Relaxed surfaces of GdGe5Te15MnBi5 (Cm)

Miller indices refer to the conventional cell with roughly a = 7.5 Å, b = 12.9 Å, c = 17.4 Å, beta = 90.2°. A slab's termination, or an adsorbate's site, needn't be the most stable one. Unless it was free, the lattice is the bulk crystal's, which may come from another functional.

A (001) slab (5 Bi, 1 Gd, 5 Ge, 1 Mn and 15 Te atoms, net moment 12 μB), relaxed in r2SCAN+rVV10 with the first 9 atoms held:
27
Lattice="7.4668 0 0 -3.7332 6.4666 0 0 0 29.7864" pbc="T T F"
Ge 3.862 2.213 13.035
Ge -0.015 4.451 13.035
Gd 3.694 6.397 13.083
Te 1.229 2.128 14.864
Te 4.991 4.261 14.861
Te 1.195 6.452 14.861
Ge 2.428 0.112 16.581
Ge -1.117 2.159 16.581
Ge 2.516 4.357 16.593
Te 0.153 0.265 7.741
Te 3.677 2.243 7.664
Te 0.104 4.306 7.664
Bi 5.041 0.113 9.214
Mn 1.349 2.336 9.249
Bi -2.422 4.422 9.214
Te 2.552 0.067 11.433
Te -1.218 2.244 11.433
Te 2.39 4.139 11.372
Te 3.704 2.136 18.244
Te -0.003 4.276 18.244
Te 3.714 6.433 18.235
Bi 1.259 2.18 20.323
Bi 4.96 0.009 20.372
Bi -2.472 4.3 20.372
Te 6.209 2.131 22.102
Te 2.476 4.288 22.094
Te -1.259 6.442 22.102

A (13-3) slab (20 Bi, 4 Gd, 20 Ge, 4 Mn and 60 Te atoms, net moment 48 μB), relaxed in r2SCAN+rVV10 with the first 27 atoms held:
108
Lattice="12.9331 0 0 6.3454 20.7146 0 0 0 27.907" pbc="T T F"
Te 8.562 20.657 13.42
Te 10.608 4.382 13.539
Te 10.726 0.047 13.585
Te 6.706 0.105 13.593
Te 2.233 4.486 13.631
Te 6.536 4.493 13.642
Mn 8.749 2.072 13.738
Gd 12.864 6.526 13.718
Bi 4.402 1.989 13.763
Bi 13.021 1.991 13.767
Ge 4.451 6.499 13.765
Te 6.453 8.688 13.804
Te 15.062 8.71 13.831
Ge 8.68 6.576 13.885
Te 10.728 8.722 13.856
Ge 13.045 10.802 13.92
Ge 4.358 10.859 13.987
Bi 12.948 15.354 14.025
Ge 8.626 10.903 14.079
Te 6.44 12.875 14.129
Te 10.743 12.887 14.139
Te 15.071 12.871 14.114
Bi 8.653 15.344 14.07
Bi 17.239 15.373 14.055
Te 6.444 17.486 14.146
Te 15.067 17.485 14.144
Te 10.771 17.488 14.154
Te 6.43 8.689 7.825
Te 15.188 8.634 7.881
Te 10.638 8.653 7.858
Te 6.444 13.29 7.91
Te 10.789 13.274 7.9
Te 15.033 13.294 7.888
Ge 8.587 6.927 8.024
Bi 4.247 11.188 8.043
Bi 12.925 11.229 7.997
Ge 4.298 6.954 8.052
Bi 8.662 11.164 8.056
Te 6.637 18.74 10.219
Te 10.715 18.566 10.348
Te 4.057 2.275 10.405
Te 15.085 18.477 10.371
Te 12.939 2.44 10.582
Bi 17.284 20.43 10.636
Te 8.712 2.419 10.65
Gd 6.375 4.276 10.687
Te 12.904 6.663 10.698
Ge 10.868 8.607 10.737
Mn 8.751 20.391 10.716
Bi 12.903 20.393 10.651
Ge 2.093 4.218 10.839
Ge 10.82 4.205 10.76
Te 8.478 6.641 10.763
Te 4.338 6.664 10.845
Ge 14.923 8.621 10.796
Ge 6.468 8.683 10.818
Te 12.884 10.758 10.887
Bi 6.457 13.363 10.939
Te 4.275 10.885 10.96
Te 8.593 10.867 10.972
Bi 10.703 13.419 11.033
Bi 15.127 13.419 11.017
Te 8.596 15.523 10.951
Te 12.906 15.516 11.002
Te 17.242 15.51 10.95
Te 8.632 1.836 16.575
Te 8.701 6.476 16.728
Te 4.227 2.047 16.784
Te 13.103 1.951 16.819
Te 13.149 6.231 16.829
Te 4.188 6.361 16.779
Te 12.926 10.651 16.849
Bi 10.833 3.807 16.917
Bi 6.536 3.899 16.929
Gd 6.424 8.516 16.949
Mn 2.144 3.944 16.974
Ge 10.738 8.639 17.011
Te 4.232 10.701 16.982
Te 8.68 10.656 16.976
Ge 15.026 8.672 17.094
Bi 6.417 17.672 17.134
Ge 6.414 13.13 17.174
Te 8.565 14.933 17.235
Te 17.22 14.923 17.245
Bi 10.723 17.644 17.159
Bi 15.056 17.661 17.166
Ge 15.113 13.046 17.272
Ge 10.667 13.101 17.268
Te 12.892 14.91 17.289
Te 8.58 19.596 17.451
Te 12.883 19.557 17.529
Te 17.194 19.593 17.505
Mn 8.773 6.162 19.508
Bi 4.283 6.008 19.723
Bi 12.93 6.084 19.739
Ge 4.656 10.632 19.741
Ge 8.354 10.686 19.742
Te 2.201 3.938 19.795
Gd 12.803 10.609 19.789
Te 10.636 4.084 19.856
Te 6.712 4.273 19.89
Te 10.646 8.334 19.874
Te 15.025 8.519 19.904
Te 6.475 12.645 19.936
Te 6.571 8.49 20.002
Ge 12.908 14.465 20.034
Te 14.996 12.709 20.099
Te 10.716 12.804 20.13

A (203) slab (20 Bi, 4 Gd, 20 Ge, 4 Mn and 60 Te atoms, net moment 48 μB), relaxed in r2SCAN+rVV10 with the first 54 atoms held:
108
Lattice="12.9328 0 0 6.4664 20.8285 0 0 0 25.5882" pbc="T T F"
Te 4.328 6.924 10.825
Te 8.605 6.924 10.825
Te 12.933 6.92 10.822
Te 4.309 11.527 10.85
Te 8.623 11.527 10.85
Te 12.933 11.515 10.864
Bi 6.466 9.335 10.984
Bi 10.757 9.378 10.976
Bi 15.109 9.378 10.976
Gd 6.466 0.608 11.117
Te 4.275 2.753 11.076
Te 8.658 2.753 11.076
Te 12.933 2.753 11.083
Ge 2.047 4.817 11.056
Ge 6.466 4.834 11.052
Ge 10.886 4.817 11.056
Te 6.466 19.386 11.131
Ge 2.238 0.463 11.253
Ge 10.695 0.463 11.253
Bi 8.619 16.752 11.261
Mn 12.933 16.798 11.343
Bi 17.246 16.752 11.261
Te 10.89 14.834 11.383
Te 14.976 14.834 11.383
Te 10.77 19.265 11.387
Te 15.096 19.265 11.387
Te 6.466 14.724 11.635
Te 2.139 4.891 13.956
Te 6.466 4.887 13.953
Te 10.794 4.891 13.956
Te 6.466 9.483 13.995
Te 10.776 9.494 13.982
Te 15.09 9.494 13.982
Bi 4.29 7.346 14.108
Bi 8.643 7.346 14.108
Bi 12.933 7.302 14.116
Te 2.192 0.721 14.208
Te 6.466 0.72 14.215
Te 10.741 0.721 14.208
Ge 4.42 2.785 14.188
Ge 8.513 2.785 14.188
Ge 12.933 2.801 14.183
Gd 6.466 19.404 14.248
Te 12.933 17.353 14.262
Bi 10.78 14.719 14.393
Bi 15.086 14.719 14.393
Ge 10.695 19.258 14.385
Ge 15.171 19.258 14.385
Te 4.423 12.801 14.515
Te 8.509 12.801 14.515
Mn 6.466 14.765 14.474
Te 8.629 17.232 14.518
Te 17.236 17.232 14.518
Te 12.933 12.691 14.767
Te 6.465 13.641 7.615
Te 10.782 13.652 7.59
Te 15.088 13.651 7.6
Te 10.787 8.931 7.77
Te 15.08 8.931 7.777
Te 6.463 8.973 7.768
Bi 4.315 11.691 7.874
Bi 8.619 11.707 7.875
Bi 12.935 11.708 7.881
Ge 12.927 7.139 8.047
Te 6.467 0.517 8.127
Ge 4.323 7.164 8.055
Ge 8.615 7.17 8.053
Gd 12.93 2.586 8.161
Te 2.203 4.692 8.169
Te 6.462 4.695 8.21
Te 10.73 4.703 8.164
Te 2.065 0.369 8.299
Te 10.861 0.378 8.308
Ge 4.359 2.801 8.327
Ge 8.57 2.797 8.33
Te 8.447 17.001 8.279
Te 17.42 17.02 8.279
Bi 10.799 18.913 8.435
Bi 15.064 18.917 8.434
Mn 6.471 19.089 8.42
Te 12.935 16.812 8.555
Bi 6.466 5.094 16.928
Bi 2.207 5.195 16.922
Bi 10.73 5.195 16.921
Ge 6.468 0.613 16.979
Ge 1.98 0.687 16.966
Ge 10.947 0.684 16.966
Te 4.324 2.812 17.009
Te 8.613 2.81 17.01
Te 12.932 2.784 17.026
Te 4.315 7.335 17.098
Te 8.621 7.342 17.101
Te 12.936 7.338 17.093
Te 6.463 15.257 17.234
Gd 12.931 17.252 17.223
Te 10.825 19.501 17.173
Te 15.042 19.497 17.174
Ge 8.621 17.017 17.291
Ge 17.234 17.009 17.292
Te 6.465 19.553 17.296
Mn 12.938 12.055 17.392
Bi 4.305 12.431 17.483
Bi 8.631 12.432 17.485
Te 6.47 10.463 17.667
Te 10.691 15.24 17.672
Te 15.169 15.227 17.667
Te 10.779 10.604 17.928
Te 15.092 10.593 17.92
